Relaxed point defects in GeZn2Te4 (I-4)

Each is one defect in a periodic cell, named by the atoms that it adds and removes. Nearby atoms may have rearranged, and its site needn't be the most stable one. Unless it was free, the lattice is the bulk crystal's, which may come from another functional.

One Te vacancy (Ge8Te31Zn16, charge +2), relaxed in r2SCAN+rVV10:
55
Lattice="-11.8187 0 0 0 -11.8187 0 -5.9093 -5.9093 11.8658" pbc="T T T"
Ge -11.785 -5.907 0.022
Ge -5.831 -5.847 0.014
Zn -8.86 -3.027 0.012
Ge -11.762 -0.049 0.028
Ge -5.904 -0.04 0.014
Te -1.617 -7.259 1.522
Te -4.322 -10.546 1.617
Te -7.419 -7.221 1.592
Te -1.554 -1.352 1.62
Te -7.594 -1.265 1.573
Te -10.214 -4.629 1.657
Te -4.32 -4.487 1.658
Zn -5.889 -8.908 2.936
Zn -11.837 -3 2.949
Zn -5.963 -2.849 2.936
Zn -12.099 -8.497 3.348
Te -10.251 -13.215 4.331
Te -13.434 -10.452 4.33
Te -7.556 -10.438 4.308
Te -4.328 -7.305 4.333
Te -7.495 -4.481 4.335
Te -4.306 -13.179 4.362
Te -10.139 -7.233 4.353
Te -13.462 -4.537 4.36
Ge -8.844 -14.745 5.921
Zn -5.938 -11.793 5.926
Ge -8.867 -8.896 5.94
Ge -2.97 -8.865 5.937
Zn -5.921 -5.915 5.948
Ge -2.978 -2.962 5.945
Zn -11.812 -11.841 5.958
Zn -11.813 -5.86 5.963
Te -13.207 -13.453 7.545
Te -7.252 -13.441 7.532
Te -10.44 -10.207 7.545
Te -13.162 -7.57 7.513
Te -7.286 -7.558 7.537
Te -10.427 -4.222 7.548
Te -4.547 -10.154 7.567
Te -4.549 -4.3 7.553
Zn -8.849 -11.843 8.848
Zn -14.83 -6.011 8.802
Zn -8.916 -5.964 8.819
Zn -14.8 -11.833 8.862
Te -13.129 -16.296 10.168
Te -7.272 -16.279 10.282
Te -16.415 -13.428 10.267
Te -10.461 -13.378 10.291
Te -13.17 -10.284 10.265
Te -7.239 -10.267 10.278
Te -16.405 -7.562 10.276
Te -10.471 -7.512 10.281
Zn -14.325 -14.406 11.458
Zn -8.863 -14.882 11.83
Zn -8.83 -8.869 11.861

One Zn vacancy (Ge8Te32Zn15, charge -2), relaxed in r2SCAN+rVV10:
55
Lattice="-11.8187 0 0 0 -11.8187 0 -5.9093 -5.9093 11.8658" pbc="T T T"
Ge -11.819 -11.81 0.01
Ge -5.911 -11.796 0.015
Zn -2.964 -8.869 0.03
Ge -0.006 -5.899 0.015
Zn -8.864 -2.961 0.027
Te -10.237 -10.469 1.596
Te -7.462 -7.281 1.579
Te -1.564 -7.253 1.611
Te -10.238 -4.592 1.62
Te -4.337 -4.562 1.596
Te -1.551 -1.373 1.586
Te -7.504 -1.32 1.62
Te -4.278 -10.522 1.651
Zn -11.857 -8.901 3.009
Zn -5.868 -8.879 2.962
Zn -5.932 -2.95 2.968
Zn -11.756 -2.932 3.017
Te -4.32 -7.269 4.341
Te -7.516 -4.535 4.342
Te -10.265 -13.156 4.394
Te -4.306 -13.239 4.359
Te -13.403 -10.467 4.378
Te -7.53 -10.387 4.354
Te -10.207 -7.326 4.352
Te -13.446 -4.485 4.355
Ge -8.899 -14.729 5.852
Zn -5.915 -11.818 5.926
Ge -2.934 -8.891 5.856
Zn -11.821 -5.911 5.921
Zn -5.916 -5.907 5.933
Ge -14.753 -14.752 6.013
Ge -8.878 -8.865 6.014
Te -13.158 -13.454 7.517
Te -7.311 -13.447 7.509
Te -10.47 -10.19 7.491
Te -4.506 -10.199 7.504
Te -13.213 -7.54 7.508
Te -7.241 -7.517 7.547
Te -10.416 -4.291 7.498
Te -4.56 -4.307 7.53
Zn -14.757 -11.884 8.814
Zn -8.882 -11.755 8.807
Zn -14.748 -5.879 8.859
Zn -8.88 -5.936 8.863
Te -13.135 -16.127 10.229
Te -7.291 -16.179 10.276
Te -16.414 -13.361 10.266
Te -10.446 -13.348 10.269
Te -13.205 -10.281 10.264
Te -7.248 -10.264 10.259
Te -10.514 -7.479 10.253
Te -16.354 -7.441 10.28
Zn -14.776 -14.775 11.817
Zn -8.87 -8.864 11.825
Ge -11.82 -11.812 11.861

One Ge vacancy (Ge7Te32Zn16, charge -4), relaxed in r2SCAN+rVV10:
55
Lattice="-11.8187 0 0 0 -11.8187 0 -5.9093 -5.9093 11.8658" pbc="T T T"
Ge -11.817 -5.905 0.007
Zn -8.905 -8.975 0.106
Zn -2.928 -2.869 0.084
Te -10.364 -10.543 1.47
Te -1.539 -1.306 1.506
Te -4.299 -10.492 1.6
Te -7.482 -7.255 1.574
Te -1.557 -7.247 1.607
Te -10.251 -4.565 1.603
Te -4.339 -4.601 1.563
Te -7.499 -1.326 1.572
Zn -11.98 -2.935 2.842
Zn -11.674 -8.895 2.867
Zn -5.923 -8.903 2.914
Zn -5.892 -2.938 2.891
Te -10.26 -13.21 4.227
Te -4.315 -13.196 4.319
Te -13.409 -10.378 4.296
Te -7.545 -10.439 4.331
Te -10.202 -7.277 4.354
Te -4.349 -7.326 4.36
Te -13.441 -4.543 4.37
Te -7.488 -4.481 4.353
Ge -8.9 -14.722 5.906
Zn -11.813 -11.824 5.871
Zn -5.927 -11.837 5.922
Ge -14.755 -8.867 5.947
Zn -11.815 -5.913 5.943
Ge -2.982 -2.957 5.938
Ge -8.818 -8.828 5.954
Zn -5.906 -5.902 5.995
Te -7.27 -13.466 7.545
Te -13.192 -13.408 7.522
Te -10.409 -10.239 7.504
Te -4.54 -10.218 7.516
Te -13.171 -7.531 7.543
Te -10.402 -4.321 7.516
Te -7.247 -7.533 7.625
Te -4.515 -4.294 7.593
Zn -14.797 -11.806 8.909
Zn -8.817 -11.826 8.905
Zn -14.795 -5.998 8.979
Zn -8.786 -5.817 9.004
Te -13.149 -16.139 10.271
Te -16.388 -13.389 10.276
Te -10.406 -13.398 10.299
Te -13.225 -10.229 10.298
Te -7.254 -10.234 10.286
Te -10.498 -7.467 10.255
Te -7.131 -16.35 10.426
Te -16.484 -7.288 10.363
Zn -8.703 -14.857 11.77
Ge -11.828 -11.83 11.828
Zn -14.936 -8.786 11.751
Ge -11.81 -17.713 11.864

One Ge vacancy (Ge7Te32Zn16, charge -2, atomic moments summing to 1.2 μB), relaxed in r2SCAN+rVV10:
55
Lattice="-11.8187 0 0 0 -11.8187 0 -5.9093 -5.9093 11.8658" pbc="T T T"
Ge -5.91 -11.804 0.01
Zn -8.9 -8.957 0.043
Ge -0.004 -5.898 0.007
Zn -2.962 -2.892 0.018
Te -1.623 -1.21 1.447
Te -10.228 -10.608 1.499
Te -4.339 -10.482 1.628
Te -7.497 -7.252 1.566
Te -1.562 -7.256 1.591
Te -10.247 -4.575 1.619
Te -4.314 -4.591 1.583
Te -7.467 -1.347 1.6
Zn -11.712 -8.939 2.804
Zn -11.919 -2.845 2.768
Zn -5.93 -8.867 2.938
Zn -5.864 -2.935 2.932
Te -10.239 -13.19 4.26
Te -4.29 -13.181 4.347
Te -13.414 -10.383 4.302
Te -10.212 -7.323 4.307
Te -4.327 -7.296 4.34
Te -13.424 -4.462 4.307
Te -7.498 -4.479 4.335
Te -7.531 -10.418 4.351
Ge -2.969 -14.778 5.944
Ge -8.884 -14.724 5.901
Zn -11.823 -11.818 5.886
Ge -14.755 -8.847 5.931
Ge -8.862 -8.842 5.946
Zn -11.817 -5.89 5.882
Zn -5.913 -11.794 5.957
Zn -5.922 -5.906 5.959
Te -7.257 -13.479 7.544
Te -13.197 -13.427 7.53
Te -10.425 -10.228 7.522
Te -13.16 -7.517 7.505
Te -10.432 -4.281 7.49
Te -4.52 -10.162 7.556
Te -7.313 -7.497 7.572
Te -4.495 -4.338 7.57
Zn -14.816 -11.853 8.908
Zn -8.812 -11.823 8.885
Zn -14.768 -6.016 8.984
Zn -8.859 -5.809 8.965
Te -10.543 -7.471 10.243
Te -13.144 -16.151 10.256
Te -16.441 -13.423 10.277
Te -10.423 -13.389 10.277
Te -13.196 -10.291 10.283
Te -7.241 -10.22 10.269
Te -16.379 -7.278 10.532
Te -7.239 -16.527 10.622
Zn -8.777 -14.843 11.8
Zn -14.802 -8.851 11.825
Ge -11.805 -11.84 11.854

One Ge vacancy (Ge7Te32Zn16, charge -3, atomic moments summing to 0.6 μB), relaxed in r2SCAN+rVV10:
55
Lattice="-11.8187 0 0 0 -11.8187 0 -5.9093 -5.9093 11.8658" pbc="T T T"
Ge -5.922 -11.8 0.005
Ge -0.01 -5.912 0.012
Zn -2.983 -2.925 0.006
Zn -8.942 -9.029 0.17
Te -1.658 -1.227 1.412
Te -10.399 -10.595 1.565
Te -4.361 -10.472 1.639
Te -1.561 -7.251 1.614
Te -7.496 -7.249 1.568
Te -4.334 -4.615 1.575
Te -10.257 -4.541 1.593
Te -7.5 -1.338 1.569
Zn -11.911 -2.799 2.745
Zn -11.683 -8.868 2.909
Zn -5.886 -2.932 2.891
Zn -5.934 -8.841 2.958
Te -10.227 -13.101 4.196
Te -4.279 -13.192 4.297
Te -13.419 -10.329 4.332
Te -10.162 -7.259 4.339
Te -7.494 -4.451 4.339
Te -13.38 -4.445 4.302
Te -7.522 -10.412 4.353
Te -4.325 -7.276 4.367
Ge -2.953 -14.765 5.921
Ge -8.921 -14.693 5.882
Zn -11.817 -11.785 5.872
Zn -5.89 -11.814 5.912
Zn -11.795 -5.875 5.902
Ge -14.778 -8.837 5.976
Ge -8.825 -8.822 5.963
Zn -5.925 -5.875 5.974
Te -7.256 -13.474 7.516
Te -13.173 -13.419 7.506
Te -10.407 -10.226 7.527
Te -4.534 -10.235 7.542
Te -13.146 -7.5 7.511
Te -10.392 -4.31 7.522
Te -7.241 -7.527 7.604
Te -4.469 -4.311 7.558
Zn -14.817 -11.886 8.914
Zn -8.813 -11.848 8.886
Zn -14.758 -5.994 8.983
Zn -8.805 -5.845 8.982
Te -10.555 -7.472 10.235
Te -13.182 -16.126 10.308
Te -16.437 -13.458 10.311
Te -10.393 -13.434 10.289
Te -13.216 -10.303 10.278
Te -7.258 -10.25 10.272
Te -16.4 -7.401 10.3
Te -7.195 -16.595 10.673
Zn -8.736 -14.876 11.821
Ge -11.809 -11.866 11.824
Zn -14.861 -8.818 11.754

One Ge vacancy (Ge7Te32Zn16, charge -1, atomic moments summing to 0.6 μB), relaxed in r2SCAN+rVV10:
55
Lattice="-11.8187 0 0 0 -11.8187 0 -5.9093 -5.9093 11.8658" pbc="T T T"
Ge -5.968 -11.797 0.006
Ge -0.031 -5.917 0.004
Zn -8.931 -8.986 0.104
Zn -2.89 -9.02 0.067
Te -1.801 -1.106 1.32
Te -10.263 -10.615 1.583
Te -1.557 -7.279 1.613
Te -7.535 -7.212 1.552
Te -4.322 -4.615 1.594
Te -10.28 -4.519 1.575
Te -7.506 -1.365 1.573
Te -4.472 -10.461 1.691
Zn -11.856 -2.689 2.675
Zn -11.692 -8.898 2.885
Zn -5.882 -2.931 2.908
Zn -5.995 -8.766 2.991
Te -10.204 -13.086 4.243
Te -13.358 -4.364 4.218
Te -4.28 -13.158 4.295
Te -13.418 -10.348 4.319
Te -10.163 -7.278 4.321
Te -4.312 -7.245 4.344
Te -7.508 -4.456 4.322
Te -7.511 -10.378 4.391
Ge -8.889 -14.697 5.89
Ge -2.941 -14.748 5.888
Zn -11.821 -11.768 5.894
Zn -5.874 -11.764 5.946
Ge -14.76 -8.813 5.936
Zn -5.932 -5.866 5.945
Zn -11.767 -5.803 5.852
Ge -8.857 -8.817 5.981
Te -13.116 -7.466 7.439
Te -7.239 -13.454 7.512
Te -13.167 -13.44 7.497
Te -4.451 -4.318 7.519
Te -10.418 -10.212 7.556
Te -4.487 -10.166 7.58
Te -7.253 -7.503 7.586
Te -10.349 -4.29 7.554
Zn -14.826 -11.937 8.899
Zn -8.815 -11.85 8.882
Zn -14.733 -6.004 8.916
Zn -8.835 -5.918 9.04
Te -13.159 -10.381 10.233
Te -10.633 -7.492 10.223
Te -13.197 -16.136 10.272
Te -16.486 -13.481 10.299
Te -10.369 -13.481 10.289
Te -7.262 -10.228 10.274
Te -16.308 -7.424 10.365
Te -7.244 -16.876 10.998
Ge -11.773 -11.901 11.837
Zn -14.728 -8.906 11.77
Zn -8.98 -8.874 11.811

One interstitial Te atom (Ge8Te33Zn16, charge -2), loosely relaxed in r2SCAN+rVV10:
57
Lattice="-11.8187 0 0 0 -11.8187 0 -5.9093 -5.9093 11.8658" pbc="T T T"
Zn -3.042 -8.87 0.009
Zn -8.966 -2.976 0.024
Ge -5.792 -0.228 0.087
Ge -11.689 -6.144 0.151
Te -7.829 -7.587 1.475
Te -1.585 -1.283 1.485
Te -10.268 -10.44 1.593
Te -7.692 -1.351 1.63
Te -4.309 -10.433 1.67
Te -1.729 -7.333 1.681
Te -10.211 -4.498 1.712
Te -3.868 -3.433 1.677
Te -5.048 -5.814 1.97
Zn -6.043 -8.953 2.918
Zn -11.91 -2.949 2.93
Zn -11.869 -8.848 2.979
Zn -5.979 -2.596 3.116
Te -10.262 -13.224 4.279
Te -7.306 -4.549 4.267
Te -13.279 -10.548 4.397
Te -7.589 -10.458 4.443
Te -4.285 -7.554 4.449
Te -10.245 -7.268 4.351
Te -13.484 -4.515 4.394
Te -4.345 -12.98 4.589
Ge -8.852 -3.034 5.8
Zn -5.794 -5.975 5.944
Zn -11.88 -5.926 5.946
Ge -14.792 -14.729 6.001
Zn -11.709 -11.919 6.024
Ge -14.706 -9.075 6.022
Ge -8.91 -8.827 5.981
Zn -6.012 -11.741 6.175
Te -10.457 -4.31 7.432
Te -7.372 -13.527 7.539
Te -13.174 -7.629 7.549
Te -7.261 -7.526 7.535
Te -13.156 -13.483 7.609
Te -10.431 -10.222 7.595
Te -4.502 -4.344 7.57
Te -4.527 -10.172 7.703
Zn -8.824 -5.819 8.774
Zn -14.756 -11.865 8.92
Zn -8.894 -11.877 8.913
Zn -14.736 -5.995 8.873
Te -10.358 -7.49 10.008
Te -16.323 -13.532 10.125
Te -13.029 -16.388 10.231
Te -7.294 -16.076 10.24
Te -10.557 -13.476 10.183
Te -7.088 -10.528 10.228
Te -13.219 -10.223 10.282
Te -16.449 -7.428 10.284
Zn -8.484 -8.684 11.341
Zn -14.817 -15.102 11.59
Ge -12.209 -12.136 11.696
Ge -5.915 -17.605 11.858

One interstitial Te atom (Ge8Te33Zn16, charge -1, atomic moments summing to 0.6 μB), loosely relaxed in r2SCAN+rVV10:
57
Lattice="-11.8187 0 0 0 -11.8187 0 -5.9093 -5.9093 11.8658" pbc="T T T"
Ge -11.823 -11.728 0.028
Zn -3.021 -8.862 0.027
Ge -11.761 -6.039 0.045
Zn -8.94 -2.973 0.032
Te -7.805 -7.651 1.503
Te -10.286 -10.455 1.637
Te -4.314 -10.533 1.61
Te -1.685 -7.246 1.638
Te -7.583 -1.285 1.562
Te -1.54 -1.324 1.555
Te -10.205 -4.592 1.657
Te -3.78 -3.537 1.761
Te -5.126 -5.844 1.98
Zn -5.988 -9.011 2.933
Zn -11.861 -8.792 2.978
Zn -11.855 -3.022 2.959
Zn -5.895 -2.576 3.066
Te -7.324 -4.499 4.216
Te -10.205 -13.281 4.289
Te -13.313 -10.507 4.345
Te -4.268 -7.564 4.443
Te -10.225 -7.248 4.361
Te -7.574 -10.48 4.453
Te -13.438 -4.552 4.452
Te -4.322 -12.975 4.605
Ge -8.823 -3.052 5.85
Zn -11.724 -11.905 5.937
Zn -5.828 -5.964 5.893
Ge -14.78 -14.741 5.997
Ge -14.702 -9.073 6.037
Ge -8.897 -8.831 5.965
Zn -11.846 -5.956 6.004
Zn -6.007 -11.758 6.192
Te -10.45 -10.222 7.547
Te -7.268 -7.512 7.525
Te -10.44 -4.314 7.476
Te -4.53 -4.34 7.541
Te -13.146 -13.458 7.578
Te -7.364 -13.53 7.582
Te -13.19 -7.637 7.588
Te -4.526 -10.169 7.705
Zn -8.833 -5.841 8.825
Zn -14.761 -11.867 8.913
Zn -8.921 -11.864 8.885
Zn -14.795 -6.001 8.853
Te -10.419 -7.469 10.102
Te -13.117 -16.285 10.155
Te -16.367 -13.493 10.166
Te -10.531 -13.482 10.188
Te -7.144 -10.422 10.159
Te -7.281 -16.11 10.277
Te -13.214 -10.241 10.282
Te -16.447 -7.443 10.309
Zn -8.541 -8.668 11.431
Zn -14.896 -15.1 11.636
Ge -12.227 -12.177 11.678
Ge -11.776 -5.992 11.836

One interstitial Zn atom (Ge8Te32Zn17, charge +2), loosely relaxed in r2SCAN+rVV10:
57
Lattice="-11.8187 0 0 0 -11.8187 0 -5.9093 -5.9093 11.8658" pbc="T T T"
Zn -8.874 -8.859 0.001
Te -1.462 -7.439 1.474
Te -4.441 -4.386 1.467
Te -10.196 -10.511 1.612
Te -4.327 -10.53 1.601
Te -7.49 -7.226 1.609
Te -10.215 -4.597 1.617
Te -7.519 -1.333 1.58
Te -1.569 -1.303 1.585
Zn -5.964 -8.933 2.857
Zn -11.748 -2.884 2.857
Zn -2.962 -5.921 2.953
Zn -6.002 -2.885 3.049
Zn -11.723 -8.94 3.055
Te -10.211 -13.181 4.336
Te -4.291 -13.197 4.308
Te -13.448 -10.435 4.326
Te -7.533 -10.438 4.331
Te -10.172 -7.301 4.348
Te -7.569 -4.509 4.351
Te -4.474 -7.393 4.47
Te -13.261 -4.429 4.46
Ge -8.878 -14.736 5.948
Zn -11.834 -11.84 5.942
Zn -5.904 -11.812 5.925
Ge -8.853 -8.885 5.948
Ge -3.032 -14.748 5.966
Ge -14.695 -8.883 5.982
Zn -11.718 -5.992 6.027
Zn -6.021 -5.836 6.031
Te -13.212 -13.475 7.534
Te -7.258 -13.444 7.535
Te -10.452 -10.209 7.523
Te -4.513 -10.188 7.518
Te -7.296 -7.568 7.576
Te -13.162 -7.545 7.59
Te -10.423 -4.269 7.555
Te -4.542 -4.295 7.565
Zn -8.861 -11.826 8.848
Zn -14.78 -11.832 8.873
Zn -14.764 -5.911 8.911
Zn -8.867 -5.915 8.883
Te -7.238 -16.174 10.232
Te -10.485 -13.381 10.234
Te -13.165 -10.269 10.249
Te -7.265 -10.243 10.227
Te -10.515 -7.444 10.241
Te -13.173 -16.143 10.268
Te -16.405 -13.363 10.276
Te -16.396 -7.469 10.268
Zn -8.948 -14.879 11.768
Ge -11.857 -11.869 11.818
Ge -17.704 -11.743 11.83
Zn -14.771 -8.874 11.842
Zn -8.791 -8.75 11.756
Ge -17.705 -17.703 11.864
Ge -11.851 -5.906 11.861

One interstitial Ge atom (Ge9Te32Zn16, charge +4), loosely relaxed in r2SCAN+rVV10:
57
Lattice="-11.8187 0 0 0 -11.8187 0 -5.9093 -5.9093 11.8658" pbc="T T T"
Te -1.428 -7.479 1.477
Te -4.481 -4.335 1.461
Te -4.332 -10.557 1.615
Te -10.182 -10.489 1.595
Te -7.504 -7.213 1.613
Te -10.194 -4.611 1.619
Te -7.535 -1.352 1.562
Te -1.562 -1.27 1.592
Zn -5.988 -8.949 2.801
Zn -11.714 -2.863 2.78
Ge -2.964 -5.918 2.923
Zn -11.689 -8.99 3.148
Zn -6.047 -2.836 3.141
Te -10.237 -13.189 4.343
Te -4.28 -13.176 4.304
Te -13.456 -10.468 4.331
Te -7.515 -10.438 4.329
Te -10.143 -7.307 4.344
Te -7.605 -4.513 4.343
Te -4.469 -7.389 4.488
Te -13.249 -4.442 4.462
Zn -5.903 -11.804 5.935
Ge -8.889 -14.726 5.952
Ge -3.091 -14.732 5.995
Zn -11.834 -11.855 5.963
Ge -14.621 -8.91 6.024
Ge -8.843 -8.905 5.952
Zn -11.657 -6.053 6.058
Zn -6.083 -5.778 6.069
Te -13.223 -13.499 7.539
Te -7.255 -13.448 7.531
Te -10.461 -10.203 7.523
Te -4.511 -10.165 7.519
Te -7.289 -7.579 7.577
Te -13.14 -7.535 7.626
Te -10.441 -4.259 7.554
Te -4.562 -4.296 7.595
Zn -8.858 -11.82 8.816
Zn -14.786 -11.837 8.872
Zn -14.768 -5.908 8.935
Zn -8.871 -5.916 8.878
Te -7.233 -16.165 10.23
Te -10.466 -13.384 10.224
Te -13.152 -10.268 10.231
Te -7.275 -10.23 10.21
Te -10.52 -7.448 10.245
Te -13.161 -16.134 10.259
Te -16.423 -13.366 10.272
Te -16.408 -7.476 10.256
Zn -8.999 -14.939 11.745
Zn -8.736 -8.688 11.73
Zn -14.772 -14.755 11.845
Ge -11.886 -11.912 11.782
Ge -17.676 -11.69 11.795
Zn -14.782 -8.886 11.812
Ge -17.69 -17.697 11.851
Ge -11.864 -5.904 11.857

One interstitial Ge atom (Ge9Te32Zn16, charge +2), loosely relaxed in r2SCAN+rVV10:
57
Lattice="-11.8187 0 0 0 -11.8187 0 -5.9093 -5.9093 11.8658" pbc="T T T"
Ge -11.801 -11.804 0
Ge -5.943 -11.804 0.02
Zn -8.885 -8.834 0.001
Te -1.365 -7.417 1.504
Te -4.419 -4.402 1.487
Te -10.196 -10.507 1.598
Te -4.32 -10.519 1.631
Te -7.494 -7.194 1.612
Te -10.217 -4.558 1.624
Te -7.494 -1.363 1.602
Te -1.559 -1.308 1.603
Ge -4.057 -7.122 1.805
Zn -6.032 -8.978 2.983
Zn -11.859 -2.992 2.973
Zn -11.702 -8.996 3.124
Zn -5.994 -2.915 3.104
Te -10.271 -13.217 4.328
Te -4.298 -13.21 4.345
Te -13.476 -10.452 4.334
Te -13.493 -4.576 4.309
Te -7.62 -10.502 4.354
Te -10.193 -7.296 4.362
Te -7.606 -4.513 4.383
Te -4.516 -7.358 4.536
Zn -11.834 -11.838 5.95
Zn -5.924 -11.835 5.936
Zn -11.82 -5.878 5.926
Ge -2.955 -2.975 5.927
Ge -8.92 -14.722 5.963
Ge -14.707 -8.873 5.978
Ge -8.882 -8.88 5.958
Zn -6.058 -5.762 6.111
Te -13.203 -13.463 7.534
Te -10.481 -10.192 7.541
Te -4.55 -10.169 7.496
Te -10.476 -4.259 7.546
Te -7.295 -13.448 7.556
Te -7.319 -7.568 7.584
Te -13.171 -7.506 7.554
Te -4.511 -4.237 7.584
Zn -14.823 -11.841 8.819
Zn -8.88 -11.807 8.858
Zn -14.763 -5.89 8.913
Zn -8.929 -5.926 8.851
Te -7.222 -16.221 10.172
Te -13.262 -10.197 10.157
Te -7.254 -10.225 10.213
Te -13.166 -16.128 10.29
Te -16.418 -13.355 10.267
Te -10.462 -13.343 10.319
Te -16.393 -7.451 10.26
Te -10.523 -7.447 10.276
Zn -8.811 -14.938 11.757
Ge -17.676 -11.701 11.818
Ge -11.949 -11.725 11.759
Zn -8.766 -8.74 11.763
Zn -14.805 -8.842 11.851

One interstitial Ge atom (Ge9Te32Zn16, charge +3, atomic moments summing to 0.7 μB), loosely relaxed in r2SCAN+rVV10:
57
Lattice="-11.8187 0 0 0 -11.8187 0 -5.9093 -5.9093 11.8658" pbc="T T T"
Te -1.363 -7.54 1.39
Te -4.506 -4.3 1.423
Te -10.173 -10.515 1.607
Te -4.328 -10.544 1.603
Te -7.494 -7.213 1.611
Te -10.202 -4.606 1.62
Te -7.533 -1.332 1.576
Te -1.568 -1.283 1.576
Zn -5.994 -8.959 2.821
Zn -11.721 -2.857 2.804
Ge -2.953 -5.948 2.923
Zn -11.686 -8.987 3.119
Zn -6.045 -2.848 3.117
Te -10.221 -13.178 4.337
Te -4.284 -13.186 4.31
Te -7.541 -10.451 4.329
Te -13.464 -10.444 4.328
Te -10.16 -7.301 4.352
Te -7.595 -4.509 4.361
Te -4.553 -7.438 4.541
Te -13.214 -4.38 4.507
Zn -11.836 -11.838 5.944
Zn -5.906 -11.807 5.928
Ge -8.892 -14.723 5.958
Ge -3.056 -14.724 5.996
Ge -14.676 -8.902 6.013
Ge -8.852 -8.897 5.951
Zn -11.686 -6.024 6.058
Zn -6.072 -5.791 6.082
Te -13.203 -13.475 7.54
Te -7.255 -13.445 7.533
Te -10.462 -10.204 7.524
Te -4.517 -10.194 7.531
Te -7.297 -7.584 7.587
Te -13.16 -7.542 7.608
Te -10.431 -4.262 7.565
Te -4.547 -4.287 7.589
Zn -8.86 -11.822 8.828
Zn -14.773 -11.833 8.87
Zn -14.764 -5.908 8.927
Zn -8.869 -5.917 8.874
Te -7.234 -16.178 10.214
Te -10.481 -13.375 10.225
Te -13.166 -10.259 10.234
Te -7.261 -10.245 10.21
Te -10.516 -7.44 10.238
Te -13.168 -16.137 10.271
Te -16.39 -13.368 10.257
Te -16.398 -7.473 10.264
Zn -8.984 -14.927 11.727
Zn -8.75 -8.718 11.723
Ge -11.875 -11.877 11.794
Ge -17.665 -11.725 11.794
Zn -14.773 -8.879 11.833
Ge -17.692 -17.694 11.855
Zn -14.775 -14.759 11.863
Ge -11.859 -5.909 11.86

One interstitial Ge atom (Ge9Te32Zn16, charge +1, atomic moments summing to 0.6 μB), relaxed in r2SCAN+rVV10:
57
Lattice="-11.8187 0 0 0 -11.8187 0 -5.9093 -5.9093 11.8658" pbc="T T T"
Ge -5.915 -11.831 0.034
Te -1.422 -7.405 1.525
Te -4.371 -4.419 1.536
Te -10.202 -10.491 1.581
Te -4.32 -10.455 1.627
Te -7.526 -7.193 1.61
Te -10.203 -4.497 1.621
Te -7.519 -1.362 1.604
Te -1.588 -1.291 1.59
Ge -4.09 -7.205 1.882
Zn -11.879 -2.976 2.945
Zn -6.098 -8.989 2.968
Zn -11.739 -8.985 3.085
Zn -5.991 -2.924 3.057
Te -10.284 -13.218 4.318
Te -4.32 -13.213 4.35
Te -13.491 -4.573 4.307
Te -13.449 -10.472 4.35
Te -7.638 -10.522 4.369
Te -10.213 -7.304 4.356
Te -7.579 -4.514 4.38
Te -4.556 -7.377 4.548
Ge -8.922 -14.73 5.946
Zn -11.826 -5.882 5.925
Ge -14.76 -2.959 5.931
Zn -11.81 -11.836 5.966
Zn -5.929 -11.841 5.951
Ge -14.708 -8.89 5.97
Ge -8.881 -8.871 5.965
Zn -6.052 -5.747 6.118
Te -13.175 -13.461 7.543
Te -4.535 -10.186 7.506
Te -13.182 -7.508 7.547
Te -10.474 -4.268 7.539
Te -7.312 -13.449 7.557
Te -10.472 -10.186 7.554
Te -7.306 -7.556 7.582
Te -4.506 -4.23 7.582
Zn -14.777 -11.826 8.829
Zn -8.882 -11.804 8.886
Zn -14.77 -5.894 8.913
Zn -8.915 -5.918 8.852
Te -7.221 -16.2 10.173
Te -16.374 -13.368 10.214
Te -13.238 -10.177 10.172
Te -7.25 -10.229 10.216
Te -13.157 -16.164 10.288
Te -10.484 -13.347 10.302
Te -10.496 -7.459 10.252
Te -16.405 -7.448 10.258
Zn -8.815 -14.894 11.747
Zn -14.774 -14.746 11.832
Ge -17.642 -11.73 11.824
Ge -11.92 -11.715 11.793
Zn -14.797 -8.83 11.843
Zn -8.777 -8.771 11.762
Ge -17.72 -17.706 11.864

Te in place of one Zn atom (Ge8Te33Zn15, charge +2), relaxed in r2SCAN+rVV10:
56
Lattice="-11.8187 0 0 0 -11.8187 0 -5.9093 -5.9093 11.8658" pbc="T T T"
Te -10.011 -10.696 1.484
Te -4.336 -10.515 1.606
Te -7.455 -7.235 1.571
Te -1.748 -7.098 1.579
Te -10.243 -4.577 1.616
Te -4.282 -4.601 1.571
Te -7.476 -1.358 1.586
Te -1.561 -1.345 1.588
Zn -5.909 -8.874 2.942
Te -11.762 -8.909 2.982
Zn -11.815 -2.95 2.975
Zn -5.885 -2.994 3
Te -7.547 -10.384 4.344
Te -10.213 -13.22 4.36
Te -4.352 -13.205 4.394
Te -13.793 -10.743 4.418
Te -4.317 -7.326 4.356
Te -9.93 -6.919 4.353
Te -13.459 -4.478 4.357
Te -7.509 -4.524 4.404
Zn -11.857 -11.873 5.947
Ge -8.832 -8.77 5.938
Zn -11.833 -5.849 5.949
Ge -14.78 -14.757 5.985
Ge -8.881 -14.757 5.986
Zn -5.973 -11.79 5.981
Ge -3.019 -8.904 5.97
Zn -5.876 -5.931 5.988
Te -10.477 -10.148 7.443
Te -13.151 -7.586 7.481
Te -13.205 -13.461 7.606
Te -7.288 -13.453 7.573
Te -4.583 -10.196 7.596
Te -7.255 -7.536 7.604
Te -10.445 -4.278 7.577
Te -4.527 -4.291 7.561
Zn -8.903 -11.783 8.813
Zn -14.744 -5.95 8.826
Zn -14.801 -11.818 8.918
Zn -8.848 -5.893 8.916
Te -13.156 -16.177 10.218
Te -10.475 -13.359 10.241
Te -13.152 -10.249 10.242
Te -7.294 -10.234 10.234
Te -16.368 -7.518 10.224
Te -7.222 -16.139 10.29
Te -16.435 -13.382 10.304
Te -10.495 -7.457 10.254
Ge -11.824 -17.713 11.849
Zn -8.927 -14.823 11.831
Zn -14.702 -14.724 11.794
Ge -11.811 -11.811 11.833
Ge -5.919 -11.741 11.844
Zn -14.759 -8.897 11.844
Zn -8.874 -8.835 11.828
Ge -5.91 -5.98 11.81
